Relaxed structures from a DFT study of a vacancy of Se beside a vacancy of Se in the same plane in free-standing monolayer 2H-MoSe2

They can include metastable forms and reference structures, such as a clean host or a free molecule. Learned potentials proposed many of the starting structures, and made any amorphous part.

A slab (Mo36Se70, charge +1, net moment 5 μB), relaxed in r2SCAN+rVV10:
106
Lattice="19.822 0 0 -9.911 17.1663 0 0 0 19" pbc="T T F"
Se 1.697 4.789 7.737
Se -0.005 1.863 7.775
Se 3.322 1.916 7.819
Se 16.564 1.933 7.83
Se -1.69 4.786 7.778
Se 14.81 4.761 7.818
Se 0.015 7.643 7.816
Se -3.328 7.677 7.796
Se -8.23 16.166 7.795
Se 8.226 16.168 7.819
Se 6.619 1.917 7.912
Se 9.92 1.913 7.938
Se 13.235 1.92 7.922
Se 4.951 4.774 7.917
Se 8.248 4.772 7.944
Se 11.545 4.769 7.927
Se 3.308 7.621 7.916
Se 6.6 7.624 7.945
Se 9.892 7.622 7.939
Se 13.192 7.632 7.902
Se -4.964 10.501 7.891
Se -1.645 10.508 7.884
Se 1.668 10.495 7.911
Se 4.953 10.479 7.944
Se 8.244 10.479 7.939
Se 11.553 10.484 7.918
Se -6.602 13.339 7.89
Se 6.6 13.335 7.926
Se 9.902 13.331 7.902
Se -3.289 13.359 7.902
Se 0.018 13.361 7.922
Se 3.315 13.358 7.937
Se -4.938 16.21 7.885
Se -1.634 16.223 7.921
Se 1.674 16.225 7.937
Se 4.977 16.225 7.922
Mo -1.573 2.906 9.392
Mo 1.591 2.914 9.373
Mo 0.025 5.644 9.369
Mo 16.462 5.751 9.396
Mo 9.914 17.106 9.394
Mo 3.271 0.008 9.492
Mo 16.586 0.045 9.53
Mo 4.931 2.855 9.545
Mo 14.94 2.897 9.53
Mo 3.245 5.687 9.549
Mo -4.946 8.579 9.53
Mo -1.661 8.554 9.492
Mo 1.633 8.562 9.544
Mo -3.305 11.442 9.55
Mo -8.257 14.315 9.531
Mo -4.957 14.304 9.549
Mo 6.603 0.008 9.563
Mo 9.925 0.004 9.591
Mo 13.251 0.021 9.584
Mo 8.256 2.862 9.593
Mo 11.582 2.87 9.587
Mo 6.585 5.717 9.6
Mo 9.906 5.718 9.6
Mo 13.229 5.719 9.555
Mo 4.941 8.565 9.599
Mo 8.251 8.579 9.605
Mo 11.556 8.581 9.58
Mo -6.605 11.447 9.562
Mo 0.006 11.435 9.562
Mo 3.303 11.443 9.593
Mo 6.601 11.441 9.6
Mo 9.907 11.439 9.58
Mo -1.645 14.31 9.573
Mo 1.663 14.313 9.591
Mo 4.975 14.317 9.587
Mo 8.263 14.319 9.554
Se 3.156 1.933 11.11
Se 16.74 2.035 11.148
Se -0.052 7.487 11.11
Se -3.271 7.561 11.147
Se -8.301 16.273 11.148
Se 6.571 1.906 11.227
Se 9.925 1.912 11.248
Se 13.292 1.943 11.217
Se 1.46 4.656 11.158
Se 4.893 4.743 11.22
Se 11.592 4.775 11.241
Se 14.962 4.791 11.174
Se 3.251 7.587 11.219
Se 13.238 7.628 11.21
Se -1.655 10.446 11.187
Se -4.945 10.475 11.207
Se 1.634 10.457 11.225
Se 11.573 10.496 11.233
Se -3.308 13.348 11.215
Se 0 13.341 11.232
Se -6.615 13.369 11.208
Se 3.316 13.362 11.248
Se 6.629 13.373 11.241
Se 9.921 13.372 11.21
Se -4.998 16.233 11.186
Se -1.661 16.218 11.232
Se 1.681 16.229 11.245
Se 5.025 16.262 11.218
Se 8.33 16.286 11.172
Se 8.245 4.763 11.257
Se 6.59 7.619 11.263
Se 9.915 7.627 11.256
Se 4.943 10.481 11.256
Se 8.26 10.497 11.256

A slab (Mo36Se70, charge +2), relaxed in HSE06:
106
Lattice="19.6876 0 0 -9.8438 17.05 0 0 0 19" pbc="T T F"
Se 0.026 1.825 7.703
Se 1.715 4.749 7.702
Se 3.234 1.921 7.844
Se 16.411 1.9 7.83
Se -1.608 4.717 7.826
Se -0.003 7.57 7.832
Se 4.947 4.77 7.871
Se 14.787 4.76 7.931
Se -3.291 7.548 7.931
Se 3.328 7.592 7.858
Se 1.641 10.428 7.928
Se 4.938 10.425 7.945
Se 6.565 13.244 7.945
Se -8.22 16.065 7.871
Se 4.913 16.097 7.927
Se 8.214 16.055 7.856
Se 6.535 1.918 7.967
Se 9.837 1.91 7.985
Se 13.136 1.913 7.965
Se 8.218 4.744 7.979
Se 11.5 4.743 7.992
Se 6.589 7.58 7.958
Se 9.866 7.573 7.993
Se 13.141 7.568 7.997
Se -4.92 10.402 7.992
Se -1.652 10.4 7.965
Se 8.221 10.409 7.975
Se 11.499 10.403 7.993
Se -6.562 13.244 7.979
Se 9.855 13.237 7.957
Se -3.298 13.259 7.985
Se -0.016 13.267 7.964
Se 3.276 13.263 7.951
Se -4.957 16.115 7.967
Se -1.662 16.115 7.977
Se 1.627 16.113 7.964
Mo 1.464 2.946 9.349
Mo -1.48 2.778 9.388
Mo 0.137 5.575 9.388
Mo -0.007 0.013 9.451
Mo 16.456 0.033 9.518
Mo -3.22 5.648 9.539
Mo 3.267 5.683 9.451
Mo 1.637 8.465 9.519
Mo 6.521 0.024 9.614
Mo 9.832 0.01 9.625
Mo 13.142 0.007 9.595
Mo 3.179 0.074 9.55
Mo 11.5 2.849 9.631
Mo 4.806 2.893 9.55
Mo 8.177 2.859 9.628
Mo 14.855 2.857 9.571
Mo 6.543 5.684 9.605
Mo 9.854 5.683 9.645
Mo 13.165 5.67 9.64
Mo -1.61 8.439 9.572
Mo -4.891 8.498 9.641
Mo 4.922 8.517 9.584
Mo 8.211 8.52 9.631
Mo -3.28 11.35 9.632
Mo 0.003 11.348 9.596
Mo -6.557 11.358 9.645
Mo 3.285 11.354 9.592
Mo 6.569 11.363 9.611
Mo 9.852 11.362 9.631
Mo -8.214 14.225 9.605
Mo -4.95 14.222 9.628
Mo -1.656 14.213 9.625
Mo 1.638 14.209 9.608
Mo 4.934 14.211 9.591
Mo 8.21 14.212 9.583
Mo 11.501 8.515 9.652
Se 16.606 1.939 11.139
Se 3.004 2.055 11.129
Se 0.061 7.38 11.14
Se 6.459 1.94 11.236
Se 13.198 1.906 11.239
Se -0.25 3.931 11.209
Se 14.88 4.712 11.234
Se 4.805 4.756 11.193
Se -3.204 7.49 11.235
Se 3.239 7.506 11.168
Se -1.615 10.35 11.24
Se 1.642 10.351 11.213
Se 4.914 10.406 11.248
Se 3.289 13.257 11.245
Se 6.57 13.276 11.248
Se 4.982 16.135 11.213
Se -8.28 16.194 11.193
Se -5.014 16.17 11.236
Se 8.243 16.175 11.166
Se 9.834 1.903 11.276
Se 8.177 4.742 11.278
Se 11.509 4.728 11.291
Se 6.543 7.575 11.26
Se 9.846 7.575 11.298
Se 13.155 7.561 11.297
Se -4.903 10.402 11.291
Se 8.2 10.421 11.278
Se 11.489 10.419 11.298
Se 0 13.246 11.257
Se -6.581 13.281 11.278
Se -3.294 13.266 11.276
Se 9.836 13.279 11.259
Se -1.673 16.121 11.268
Se 1.654 16.11 11.257

A slab (Mo36Se70, charge +2, net moment 2 μB), relaxed in HSE06:
106
Lattice="19.6876 0 0 -9.8438 17.05 0 0 0 19" pbc="T T F"
Se -0.001 1.864 7.724
Se -1.667 4.751 7.724
Se 1.669 4.752 7.724
Se 3.274 1.898 7.814
Se 16.413 1.898 7.816
Se 0 7.569 7.814
Se 6.555 1.906 7.939
Se 13.132 1.906 7.94
Se 4.936 4.766 7.868
Se 14.752 4.765 7.869
Se -3.314 7.574 7.869
Se 3.314 7.575 7.869
Se -1.648 10.407 7.939
Se 1.648 10.407 7.939
Se -8.223 16.076 7.87
Se -4.936 16.102 7.939
Se 4.936 16.103 7.94
Se 8.222 16.076 7.87
Se 9.844 1.902 7.961
Se 8.208 4.744 7.957
Se 11.48 4.744 7.957
Se 6.571 7.583 7.955
Se 9.844 7.581 7.972
Se 13.117 7.582 7.955
Se -4.931 10.419 7.957
Se 4.931 10.42 7.957
Se 8.206 10.418 7.972
Se 11.482 10.418 7.972
Se -6.567 13.253 7.958
Se -3.288 13.257 7.961
Se 0 13.257 7.956
Se 3.288 13.257 7.961
Se 6.567 13.253 7.958
Se 9.844 13.251 7.955
Se -1.644 16.104 7.956
Se 1.643 16.104 7.956
Mo -1.529 2.906 9.352
Mo 1.53 2.907 9.351
Mo 0.001 5.554 9.351
Mo 0 0.031 9.465
Mo 3.213 0.057 9.532
Mo 16.474 0.057 9.532
Mo 4.838 2.873 9.531
Mo 14.849 2.872 9.532
Mo -3.255 5.668 9.464
Mo 3.256 5.669 9.463
Mo -1.625 8.436 9.531
Mo 1.626 8.436 9.531
Mo 6.538 0.014 9.589
Mo 9.844 0.005 9.607
Mo 13.149 0.013 9.589
Mo 8.187 2.853 9.603
Mo 11.5 2.853 9.604
Mo 6.541 5.68 9.594
Mo 9.844 5.686 9.619
Mo 13.147 5.68 9.594
Mo -4.908 8.507 9.594
Mo 4.908 8.508 9.594
Mo 8.2 8.523 9.622
Mo 11.488 8.523 9.622
Mo -3.283 11.346 9.604
Mo 0 11.338 9.588
Mo 3.283 11.347 9.604
Mo 6.564 11.365 9.619
Mo 9.844 11.37 9.623
Mo 13.124 11.365 9.619
Mo -8.211 14.229 9.594
Mo -4.94 14.216 9.604
Mo -1.646 14.205 9.607
Mo 1.645 14.205 9.607
Mo 4.94 14.216 9.604
Mo 8.211 14.229 9.594
Se 3.079 2.011 11.121
Se 16.608 2.011 11.122
Se 0 7.343 11.121
Se 6.485 1.926 11.216
Se 13.202 1.926 11.217
Se -0.001 3.788 11.194
Se 4.818 4.736 11.183
Se 14.87 4.736 11.183
Se -3.228 7.487 11.183
Se 3.229 7.488 11.182
Se -1.629 10.335 11.216
Se 1.629 10.336 11.216
Se 0 13.237 11.248
Se -1.661 16.114 11.248
Se 1.66 16.114 11.249
Se -8.254 16.194 11.183
Se -4.988 16.154 11.217
Se 4.988 16.154 11.217
Se 8.255 16.194 11.183
Se 9.843 1.903 11.253
Se 8.181 4.736 11.258
Se 11.507 4.736 11.258
Se 6.542 7.566 11.256
Se 9.844 7.575 11.276
Se 13.146 7.566 11.256
Se -4.911 10.399 11.258
Se 4.911 10.4 11.258
Se 8.201 10.421 11.276
Se 11.487 10.421 11.276
Se -6.574 13.28 11.258
Se -3.289 13.256 11.253
Se 3.289 13.256 11.253
Se 6.574 13.28 11.258
Se 9.844 13.285 11.257

A slab (Mo36Se70, charge +2), relaxed in HSE06:
106
Lattice="19.6876 0 0 -9.8438 17.05 0 0 0 19" pbc="T T F"
Se -1.751 4.802 7.675
Se -0.018 1.908 7.819
Se 1.624 4.747 7.812
Se 3.285 1.892 7.867
Se 16.449 1.906 7.865
Se 4.924 4.763 7.921
Se 14.718 4.771 7.87
Se 0.011 7.533 7.865
Se -3.335 7.601 7.871
Se 3.307 7.564 7.934
Se -8.227 16.09 7.925
Se 8.228 16.09 7.938
Se 6.564 1.9 7.976
Se 9.848 1.896 7.991
Se 13.134 1.898 7.963
Se 8.199 4.744 7.993
Se 11.463 4.744 7.978
Se 6.56 7.582 8.005
Se 9.829 7.587 8.006
Se 13.096 7.595 7.972
Se -4.939 10.434 7.98
Se -1.64 10.407 7.965
Se 1.653 10.384 7.997
Se 4.929 10.414 8.017
Se 8.198 10.424 8.021
Se 11.47 10.43 8.007
Se 0.013 13.248 7.999
Se -6.572 13.262 7.995
Se -3.281 13.256 7.993
Se 3.298 13.251 8.016
Se 6.571 13.259 8.017
Se 9.839 13.263 8.007
Se -4.927 16.099 7.978
Se -1.631 16.096 7.989
Se 1.657 16.097 7.999
Se 4.958 16.109 7.997
Mo 1.567 2.891 9.45
Mo -1.567 3.068 9.382
Mo -0.152 5.502 9.38
Mo -3.28 5.682 9.449
Mo 0.013 0.04 9.534
Mo 14.848 2.88 9.544
Mo 3.256 5.653 9.529
Mo -1.632 8.43 9.545
Mo 6.553 0.006 9.624
Mo 9.852 0.001 9.641
Mo 13.158 0.02 9.631
Mo 3.232 0.053 9.582
Mo 16.497 0.068 9.593
Mo 8.195 2.85 9.637
Mo 4.853 2.858 9.579
Mo 11.504 2.854 9.629
Mo 6.539 5.674 9.64
Mo 9.838 5.686 9.649
Mo 13.13 5.689 9.606
Mo 1.628 8.41 9.591
Mo 14.764 8.517 9.607
Mo -3.282 11.342 9.63
Mo -0.001 11.327 9.631
Mo -8.207 14.236 9.643
Mo -4.933 14.212 9.639
Mo -1.638 14.199 9.642
Mo 4.904 8.501 9.653
Mo 8.195 8.524 9.667
Mo 11.478 8.529 9.651
Mo 3.282 11.34 9.661
Mo 6.563 11.367 9.676
Mo 9.841 11.376 9.669
Mo 13.12 11.371 9.651
Mo 1.653 14.201 9.654
Mo 4.944 14.221 9.661
Mo 8.215 14.237 9.655
Se 16.621 2.083 11.15
Se -0.053 7.291 11.149
Se 13.211 1.941 11.243
Se 3.143 1.978 11.189
Se 4.83 4.723 11.237
Se 14.864 4.749 11.183
Se -3.243 7.484 11.185
Se 3.227 7.476 11.247
Se -1.637 10.319 11.244
Se -8.238 16.19 11.241
Se 8.262 16.201 11.249
Se 6.507 1.915 11.255
Se 9.856 1.903 11.283
Se 0.128 3.697 11.258
Se 8.187 4.732 11.294
Se 11.508 4.739 11.281
Se 6.545 7.559 11.306
Se 9.845 7.574 11.311
Se 13.14 7.569 11.276
Se 1.62 10.322 11.267
Se -4.913 10.396 11.283
Se 4.91 10.397 11.316
Se 8.203 10.42 11.325
Se 11.488 10.421 11.312
Se -3.282 13.246 11.285
Se 0.001 13.23 11.289
Se -6.567 13.278 11.297
Se 3.29 13.255 11.307
Se 6.575 13.283 11.317
Se 9.851 13.286 11.309
Se -4.967 16.142 11.257
Se -1.648 16.107 11.284
Se 1.667 16.117 11.288
Se 4.993 16.169 11.268

A slab (Mo36Se70), relaxed in HSE06:
106
Lattice="19.6876 0 0 -9.8438 17.05 0 0 0 19" pbc="T T F"
Se -0.029 1.865 7.689
Se -1.681 4.726 7.689
Se 16.454 1.922 7.826
Se 1.622 4.725 7.815
Se 3.278 1.913 7.853
Se 14.771 4.763 7.893
Se -3.309 7.567 7.87
Se 0.014 7.565 7.853
Se -4.933 10.418 7.95
Se -1.634 10.432 7.923
Se -6.57 13.253 7.95
Se -3.274 13.265 7.948
Se -8.227 16.084 7.87
Se -4.907 16.102 7.923
Se 8.229 16.094 7.893
Se 6.566 1.912 7.962
Se 9.855 1.911 7.989
Se 13.151 1.913 7.959
Se 4.897 4.75 7.976
Se 8.191 4.746 8.007
Se 11.481 4.746 7.986
Se 3.281 7.549 7.976
Se 6.551 7.571 8.013
Se 9.827 7.575 8.009
Se 13.105 7.578 7.965
Se 1.657 10.414 7.962
Se 4.924 10.404 8.007
Se 8.192 10.407 8.009
Se 11.471 10.411 7.986
Se 9.834 13.243 7.965
Se 0.02 13.271 7.964
Se 3.301 13.262 7.989
Se 6.569 13.253 7.986
Se -1.622 16.115 7.964
Se 1.665 16.117 7.979
Se 4.951 16.115 7.959
Mo -1.528 2.907 9.337
Mo 1.501 2.79 9.393
Mo -0.115 5.588 9.393
Mo 3.242 0.021 9.515
Mo 0.014 0.102 9.453
Mo 16.491 0.065 9.542
Mo 14.864 2.882 9.542
Mo -3.186 5.645 9.454
Mo -1.642 8.48 9.515
Mo 6.554 0.008 9.596
Mo 9.86 0.009 9.625
Mo 13.17 0.026 9.612
Mo 4.875 2.842 9.582
Mo 8.195 2.843 9.637
Mo 11.517 2.853 9.628
Mo 3.19 5.63 9.592
Mo 13.158 5.686 9.606
Mo -4.911 8.504 9.583
Mo 1.617 8.484 9.582
Mo 11.486 8.521 9.641
Mo -6.562 11.367 9.613
Mo -3.278 11.358 9.587
Mo 0.003 11.355 9.595
Mo 3.278 11.359 9.637
Mo 9.842 11.37 9.641
Mo -8.216 14.228 9.583
Mo -4.928 14.215 9.587
Mo -1.636 14.211 9.605
Mo 1.657 14.217 9.625
Mo 4.949 14.231 9.628
Mo 8.222 14.235 9.605
Mo 6.529 5.674 9.653
Mo 9.846 5.681 9.655
Mo 4.897 8.5 9.653
Mo 8.191 8.518 9.666
Mo 6.562 11.369 9.654
Se 3.105 1.911 11.137
Se 16.676 2.049 11.124
Se 1.328 4.555 11.13
Se -0.074 7.417 11.137
Se 13.231 1.937 11.235
Se 14.919 4.746 11.187
Se -3.214 7.482 11.169
Se -4.902 10.398 11.243
Se -1.641 10.359 11.207
Se -6.571 13.289 11.243
Se -3.287 13.257 11.239
Se -4.974 16.133 11.208
Se -8.253 16.209 11.169
Se 5.012 16.173 11.235
Se 8.289 16.23 11.186
Se 6.51 1.893 11.253
Se 9.863 1.901 11.276
Se 4.829 4.704 11.262
Se 8.186 4.726 11.297
Se 11.531 4.738 11.28
Se 3.207 7.514 11.261
Se 6.534 7.561 11.311
Se 9.851 7.574 11.306
Se 13.161 7.569 11.264
Se 1.613 10.375 11.253
Se 4.905 10.41 11.297
Se 8.204 10.428 11.306
Se 11.498 10.427 11.283
Se 0 13.251 11.254
Se 3.297 13.274 11.276
Se 6.588 13.3 11.28
Se 9.854 13.296 11.264
Se -1.649 16.108 11.254
Se 1.676 16.123 11.266

A slab (Mo36Se70, charge -1, net moment 1 μB), relaxed in r2SCAN+rVV10:
106
Lattice="19.822 0 0 -9.911 17.1663 0 0 0 19" pbc="T T F"
Se -0.02 1.851 7.671
Se -1.71 4.778 7.671
Se 3.313 1.909 7.84
Se 1.625 4.751 7.809
Se 0.007 7.634 7.84
Se -3.337 7.659 7.836
Se -8.249 16.167 7.837
Se 16.599 1.953 7.869
Se 14.848 4.784 7.881
Se -4.966 10.499 7.937
Se -1.641 10.518 7.913
Se -6.604 13.336 7.937
Se -3.286 13.36 7.94
Se -4.925 16.206 7.913
Se 8.265 16.186 7.881
Se 6.614 1.921 7.963
Se 9.927 1.923 7.996
Se 13.251 1.927 7.968
Se 4.916 4.775 7.982
Se 8.237 4.773 8.014
Se 11.55 4.772 7.989
Se 3.291 7.59 7.982
Se 6.583 7.614 8.022
Se 9.885 7.62 8.012
Se 13.188 7.63 7.956
Se 1.668 10.488 7.963
Se 4.95 10.467 8.014
Se 8.239 10.471 8.012
Se 11.546 10.479 7.979
Se 6.606 13.336 7.989
Se 9.899 13.326 7.956
Se 0.028 13.368 7.966
Se 3.326 13.355 7.996
Se -1.622 16.227 7.966
Se 1.685 16.231 7.988
Se 4.992 16.232 7.968
Mo -1.447 2.978 9.349
Mo 0.048 0.054 9.42
Mo 1.51 2.782 9.384
Mo -0.138 5.635 9.384
Mo -3.233 5.734 9.42
Mo 3.278 0.003 9.508
Mo -1.661 8.557 9.509
Mo 6.606 0.003 9.601
Mo 9.932 0.009 9.639
Mo 13.266 0.028 9.631
Mo 16.61 0.059 9.558
Mo 4.906 2.849 9.587
Mo 8.251 2.857 9.65
Mo 11.599 2.871 9.641
Mo 14.965 2.908 9.558
Mo 3.19 5.655 9.601
Mo 13.24 5.727 9.604
Mo 1.618 8.544 9.587
Mo -4.946 8.576 9.573
Mo 11.56 8.579 9.641
Mo -6.605 11.444 9.61
Mo -3.299 11.443 9.585
Mo 0.003 11.44 9.601
Mo 3.297 11.437 9.65
Mo 9.908 11.442 9.641
Mo -8.26 14.315 9.573
Mo -4.954 14.308 9.585
Mo -1.641 14.31 9.611
Mo 1.671 14.317 9.639
Mo 4.983 14.33 9.641
Mo 8.278 14.323 9.604
Mo 6.561 5.704 9.667
Mo 9.906 5.715 9.666
Mo 4.918 8.55 9.667
Mo 8.239 8.57 9.676
Mo 6.6 11.441 9.665
Se 3.122 1.906 11.14
Se 16.836 2.089 11.118
Se 1.271 4.547 11.139
Se -0.091 7.47 11.14
Se 15.03 4.8 11.186
Se -3.242 7.551 11.172
Se -1.654 10.438 11.214
Se -4.935 10.473 11.246
Se -3.307 13.348 11.248
Se -6.611 13.376 11.246
Se -5.001 16.235 11.214
Se -8.295 16.304 11.172
Se 8.37 16.336 11.186
Se 6.552 1.899 11.268
Se 9.933 1.914 11.296
Se 13.329 1.954 11.259
Se 4.842 4.722 11.276
Se 8.235 4.753 11.316
Se 11.61 4.773 11.295
Se 3.208 7.553 11.276
Se 6.569 7.606 11.329
Se 9.917 7.625 11.318
Se 13.254 7.625 11.265
Se 1.618 10.445 11.268
Se 4.932 10.475 11.316
Se 8.259 10.496 11.318
Se 11.577 10.497 11.288
Se 0.002 13.343 11.271
Se 3.322 13.365 11.296
Se 6.636 13.388 11.295
Se 9.928 13.385 11.265
Se -1.657 16.216 11.271
Se 1.693 16.235 11.288
Se 5.054 16.287 11.259

A slab (Mo36Se70, charge -1, net moment 1 μB), relaxed in HSE06:
106
Lattice="19.6876 0 0 -9.8438 17.05 0 0 0 19" pbc="T T F"
Se -0.021 1.84 7.685
Se -1.699 4.746 7.686
Se 3.293 1.899 7.841
Se 1.62 4.723 7.806
Se -3.313 7.613 7.836
Se 0.01 7.585 7.841
Se -8.19 16.058 7.837
Se 16.484 1.939 7.87
Se 14.741 4.749 7.88
Se -4.932 10.431 7.937
Se -1.629 10.449 7.915
Se -6.558 13.247 7.937
Se -3.263 13.272 7.941
Se -4.89 16.098 7.914
Se 8.204 16.075 7.881
Se 6.571 1.91 7.963
Se 9.859 1.91 7.996
Se 13.159 1.914 7.969
Se 4.887 4.746 7.982
Se 8.183 4.743 8.013
Se 11.47 4.742 7.988
Se 3.272 7.542 7.982
Se 6.541 7.565 8.019
Se 9.82 7.571 8.01
Se 13.099 7.58 7.957
Se 1.658 10.419 7.963
Se 4.918 10.398 8.013
Se 8.185 10.402 8.01
Se 11.469 10.41 7.978
Se 6.56 13.246 7.987
Se 9.833 13.237 7.956
Se 0.028 13.279 7.966
Se 3.303 13.266 7.996
Se -1.611 16.118 7.966
Se 1.673 16.121 7.989
Se 4.956 16.122 7.969
Mo 0.046 0.044 9.416
Mo 1.51 2.773 9.378
Mo -1.447 2.954 9.352
Mo -0.123 5.602 9.377
Mo -3.222 5.702 9.415
Mo 3.258 0.005 9.504
Mo -1.647 8.501 9.504
Mo 6.562 0.005 9.595
Mo 9.864 0.011 9.632
Mo 13.174 0.028 9.624
Mo 16.494 0.056 9.553
Mo 4.876 2.833 9.58
Mo 8.196 2.84 9.642
Mo 11.519 2.853 9.634
Mo 14.859 2.889 9.554
Mo 3.174 5.621 9.594
Mo 13.148 5.69 9.597
Mo -4.912 8.521 9.566
Mo 1.61 8.489 9.58
Mo 11.482 8.523 9.634
Mo -6.56 11.368 9.603
Mo -3.276 11.367 9.578
Mo 0.004 11.364 9.595
Mo 3.276 11.36 9.642
Mo 9.842 11.366 9.634
Mo -8.203 14.219 9.567
Mo -4.919 14.213 9.578
Mo -1.63 14.214 9.605
Mo 1.66 14.221 9.632
Mo 4.949 14.232 9.634
Mo 8.221 14.225 9.596
Mo 6.519 5.669 9.659
Mo 9.839 5.679 9.657
Mo 4.888 8.494 9.659
Mo 8.185 8.514 9.668
Mo 6.557 11.364 9.657
Se 3.105 1.894 11.126
Se 16.706 2.067 11.11
Se 1.282 4.527 11.126
Se -0.088 7.423 11.126
Se 13.234 1.94 11.246
Se 14.92 4.77 11.175
Se -3.221 7.505 11.16
Se 13.164 7.576 11.25
Se -4.901 10.404 11.232
Se -1.642 10.369 11.201
Se -6.566 13.287 11.232
Se -3.284 13.259 11.235
Se -4.966 16.126 11.202
Se -8.236 16.192 11.16
Se 5.017 16.174 11.245
Se 8.311 16.219 11.174
Se 6.509 1.888 11.253
Se 9.865 1.903 11.282
Se 4.814 4.694 11.262
Se 8.181 4.724 11.301
Se 11.53 4.743 11.28
Se 3.191 7.506 11.262
Se 6.527 7.557 11.315
Se 9.851 7.575 11.303
Se 1.608 10.376 11.254
Se 4.9 10.406 11.301
Se 8.205 10.426 11.303
Se 11.5 10.428 11.274
Se 0.002 13.254 11.257
Se 3.299 13.275 11.282
Se 6.592 13.297 11.28
Se 9.861 13.295 11.25
Se -1.646 16.108 11.257
Se 1.68 16.125 11.275

A slab (Mo36Se70, charge -2, net moment 2 μB), relaxed in r2SCAN+rVV10:
106
Lattice="19.822 0 0 -9.911 17.1663 0 0 0 19" pbc="T T F"
Se -0.017 1.863 7.682
Se -1.697 4.774 7.682
Se 1.674 4.779 7.744
Se 3.315 1.903 7.835
Se 0.003 7.64 7.835
Se -3.329 7.665 7.831
Se -8.24 16.171 7.831
Se 16.599 1.953 7.877
Se 14.834 4.766 7.868
Se -4.962 10.501 7.935
Se -1.642 10.517 7.913
Se -6.601 13.338 7.935
Se -3.286 13.361 7.943
Se -4.926 16.206 7.913
Se 8.242 16.183 7.868
Se 6.62 1.914 7.956
Se 9.926 1.915 7.997
Se 13.246 1.917 7.97
Se 4.939 4.774 7.96
Se 8.245 4.768 8.008
Se 11.549 4.765 7.985
Se 3.301 7.61 7.96
Se 6.59 7.618 8.01
Se 9.889 7.619 8.006
Se 13.192 7.626 7.951
Se 1.665 10.495 7.956
Se 4.95 10.476 8.008
Se 8.24 10.475 8.006
Se 11.549 10.481 7.976
Se 6.598 13.339 7.985
Se 9.898 13.331 7.951
Se 0.024 13.368 7.969
Se 3.319 13.358 7.996
Se -1.624 16.223 7.969
Se 1.678 16.226 7.991
Se 4.981 16.232 7.97
Mo 1.513 2.881 9.347
Mo -0.051 5.59 9.346
Mo 0.014 0.029 9.406
Mo -1.447 2.978 9.371
Mo -3.27 5.717 9.406
Mo 3.279 -0.001 9.508
Mo -1.664 8.56 9.508
Mo 6.606 0.002 9.601
Mo 9.928 0.005 9.643
Mo 13.254 0.021 9.635
Mo 16.597 0.056 9.559
Mo 4.915 2.852 9.57
Mo 8.251 2.853 9.646
Mo 11.594 2.865 9.642
Mo 14.956 2.899 9.559
Mo 3.212 5.667 9.57
Mo 13.239 5.718 9.598
Mo -4.944 8.575 9.566
Mo 1.625 8.551 9.57
Mo 11.562 8.578 9.635
Mo -6.603 11.445 9.607
Mo -3.297 11.443 9.586
Mo 0.002 11.44 9.601
Mo 3.294 11.438 9.646
Mo 9.907 11.444 9.635
Mo -8.259 14.317 9.566
Mo -4.952 14.309 9.586
Mo -1.644 14.309 9.616
Mo 1.666 14.315 9.643
Mo 4.976 14.328 9.642
Mo 8.269 14.326 9.598
Mo 6.57 5.707 9.654
Mo 9.908 5.713 9.66
Mo 4.925 8.556 9.654
Mo 8.242 8.572 9.668
Mo 6.599 11.444 9.66
Se 3.102 1.933 11.104
Se 16.828 2.085 11.13
Se -0.077 7.44 11.104
Se 1.325 4.578 11.16
Se 15.019 4.789 11.191
Se -3.247 7.538 11.16
Se -1.653 10.433 11.215
Se -4.935 10.47 11.242
Se -6.614 13.377 11.242
Se -5.004 16.238 11.216
Se -8.308 16.305 11.16
Se 8.354 16.332 11.191
Se 6.546 1.901 11.263
Se 9.928 1.912 11.297
Se 13.322 1.947 11.262
Se 4.848 4.726 11.256
Se 8.235 4.753 11.308
Se 11.61 4.771 11.291
Se 3.214 7.555 11.256
Se 6.571 7.607 11.318
Se 9.918 7.625 11.311
Se 13.256 7.621 11.255
Se 1.617 10.438 11.262
Se 4.932 10.475 11.308
Se 8.26 10.497 11.311
Se 11.577 10.497 11.281
Se -3.31 13.346 11.252
Se -0.001 13.339 11.274
Se 3.318 13.362 11.297
Se 6.635 13.389 11.291
Se 9.926 13.39 11.255
Se -1.662 16.215 11.274
Se 1.685 16.23 11.295
Se 5.045 16.283 11.262
